Relaxed surfaces of Ni5Ir (C2/m)

Miller indices refer to the conventional cell with roughly a = 8.1 Å, b = 3.6 Å, c = 5.1 Å, beta = 108.7°. A slab's termination, or an adsorbate's site, needn't be the most stable one. Unless it was free, the lattice is the bulk crystal's, which may come from another functional.

A (11-2) slab (5 Ir and 25 Ni atoms, net moment 24.9 μB), relaxed in r2SCAN:
30
Lattice="4.3607 0 0 -0.0199 7.5567 0 0 0 22.5881" pbc="T T F"
Ni 4.346 0.032 7.211
Ni 2.185 1.248 7.226
Ni 4.348 2.5 7.223
Ir 2.165 3.759 7.217
Ni 4.343 5.021 7.201
Ni 2.182 6.301 7.195
Ni 2.9 0.02 9.231
Ni 0.724 1.282 9.226
Ni 2.903 2.52 9.232
Ir 0.711 6.306 9.205
Ni 0.712 3.764 9.259
Ni 2.897 5.027 9.266
Ni 1.453 -0.001 11.306
Ir 3.628 1.274 11.294
Ni 1.442 2.549 11.282
Ni 3.62 3.809 11.282
Ni 1.438 5.052 11.294
Ni 3.617 6.296 11.306
Ni 4.339 5.078 13.322
Ni 2.163 6.341 13.329
Ni 4.354 0.028 13.356
Ni 2.171 1.266 13.362
Ni -0.004 2.528 13.357
Ir 2.165 3.798 13.383
Ni 2.908 0.048 15.365
Ni 0.71 1.3 15.362
Ni 2.911 2.516 15.377
Ni 0.694 3.804 15.393
Ni 2.893 5.084 15.387
Ir 0.711 6.346 15.371

A (310) slab (5 Ir and 25 Ni atoms, net moment 25.1 μB), relaxed in r2SCAN:
30
Lattice="5.031 0 0 1.2635 6.5506 0 0 0 22.551" pbc="T T F"
Ni 1.271 0.705 7.195
Ir 3.793 0.703 7.192
Ni 2.503 2.883 7.196
Ni 5.078 2.889 7.206
Ni 1.287 5.078 7.194
Ni 3.779 5.095 7.192
Ni 2.499 1.449 9.222
Ni 5.065 1.449 9.215
Ni 1.267 3.636 9.236
Ir 3.78 3.63 9.204
Ni 2.499 5.816 9.214
Ni 5.062 5.816 9.216
Ni 0 0 11.276
Ir 2.515 0 11.276
Ni 1.233 2.181 11.277
Ni 3.796 2.184 11.279
Ni 2.499 4.367 11.272
Ni 5.061 4.37 11.274
Ni 1.233 0.735 13.335
Ni 3.795 0.735 13.337
Ir 2.515 2.921 13.347
Ni 5.028 2.914 13.315
Ni 1.23 5.101 13.336
Ni 3.796 5.102 13.329
Ni 1.217 3.662 15.345
Ni 2.515 1.456 15.359
Ni 5.007 1.473 15.357
Ni 3.791 3.667 15.355
Ir 2.502 5.848 15.359
Ni 5.024 5.846 15.356

A (100) slab (3 Ir and 15 Ni atoms, net moment 14.8 μB), relaxed in r2SCAN:
18
Lattice="3.5701 0 0 0 5.031 0 0 0 24.3871" pbc="T T F"
Ni 0 2.559 7.267
Ni 0 4.994 7.291
Ir 1.785 1.259 8.353
Ni 1.785 3.761 8.448
Ni 0 2.531 9.707
Ni 0 5.006 9.684
Ni 1.785 1.242 10.919
Ni 1.785 3.804 10.952
Ni 0 0 12.194
Ir 0 2.515 12.194
Ni 1.785 1.227 13.435
Ni 1.785 3.789 13.468
Ni 0 0.025 14.703
Ni 0 2.5 14.68
Ni 1.785 1.27 15.939
Ir 1.785 3.772 16.035
Ni 0 0.037 17.096
Ni 0 2.472 17.12

A (001) slab (3 Ir and 15 Ni atoms, net moment 14.8 μB), relaxed in r2SCAN with the first 6 atoms held:
18
Lattice="3.5701 0 0 -1.7851 3.9786 0 0 0 27.8624" pbc="T T F"
Ni 1.785 2.381 11.931
Ni 0 0.793 12.7
Ni 0 3.178 13.499
Ir 1.785 1.582 14.316
Ni 1.785 3.965 15.133
Ni 0 2.37 15.932
Ni 0 0.093 7.273
Ni 0 2.41 7.944
Ni 1.785 0.827 8.697
Ir 1.785 3.176 9.531
Ni 0 1.576 10.379
Ni 0 3.963 11.16
Ni 1.785 0.777 16.723
Ni 1.785 3.197 17.441
Ni 0 1.593 18.245
Ir 0 3.952 19.173
Ni 1.785 2.393 19.763
Ni 0 0.856 20.548
